Relaxed crystal structures

HgAl2S4 (I-42m), relaxed in r2SCAN+rVV10:
{"group": "I-42m", "cell": {"a": 5.2, "c": 11.421}, "sites": [["Hg", "2a", 0, 0, 0], ["Al", "4d", 0, 0.5, 0.25], ["S", "8i", 0.2748, 0.2748, 0.1343]]}

HgAl2S4 (P-42c), relaxed in r2SCAN+rVV10:
{"group": "P-42c", "cell": {"a": 5.516, "c": 10.319}, "sites": [["Hg", "2e", 0, 0, 0], ["Al", "2f", 0.5, 0.5, 0], ["Al", "2d", 0, 0.5, 0.25], ["S", "8n", 0.2653, 0.2729, 0.135]]}

HgAl2S4 (Pc), relaxed in r2SCAN+rVV10:
{"group": "Pn", "cell": {"a": 7.75, "b": 6.453, "c": 6.235, "beta": 90.01}, "sites": [["Hg", "2a", 0, 0.8302, 0], ["Al", "2a", 0.4954, 0.8192, -0.0039], ["Al", "2a", 0.2459, 0.3258, -0.0073], ["S", "2a", -0.0066, 0.8407, 0.4084], ["S", "2a", 0.4963, 0.7947, 0.3579], ["S", "2a", 0.227, 0.3404, 0.3544], ["S", "2a", 0.7679, 0.3507, 0.3542]]}

Cd2Hf3S8 (P4332), relaxed in r2SCAN+rVV10:
{"group": "P4_332", "cell": {"a": 10.716}, "sites": [["Cd", "8c", -0.0004, -0.0004, -0.0004], ["Hf", "12d", 0.125, 0.3689, 0.8811], ["S", "8c", 0.3869, 0.3869, 0.3869], ["S", "24e", 0.1103, 0.1265, 0.3891]]}

HgAl2S4 (P-42c), relaxed in r2SCAN+rVV10:
{"group": "P-42c", "cell": {"a": 5.531, "c": 20.441}, "sites": [["Hg", "4m", 0, 0.5, 0.1193], ["Al", "4m", 0, 0.5, 0.6277], ["Al", "2e", 0, 0, 0], ["Al", "2c", 0.5, 0.5, 0.25], ["S", "8n", 0.2746, 0.2183, 0.0565], ["S", "8n", 0.2683, 0.7607, 0.1924]]}
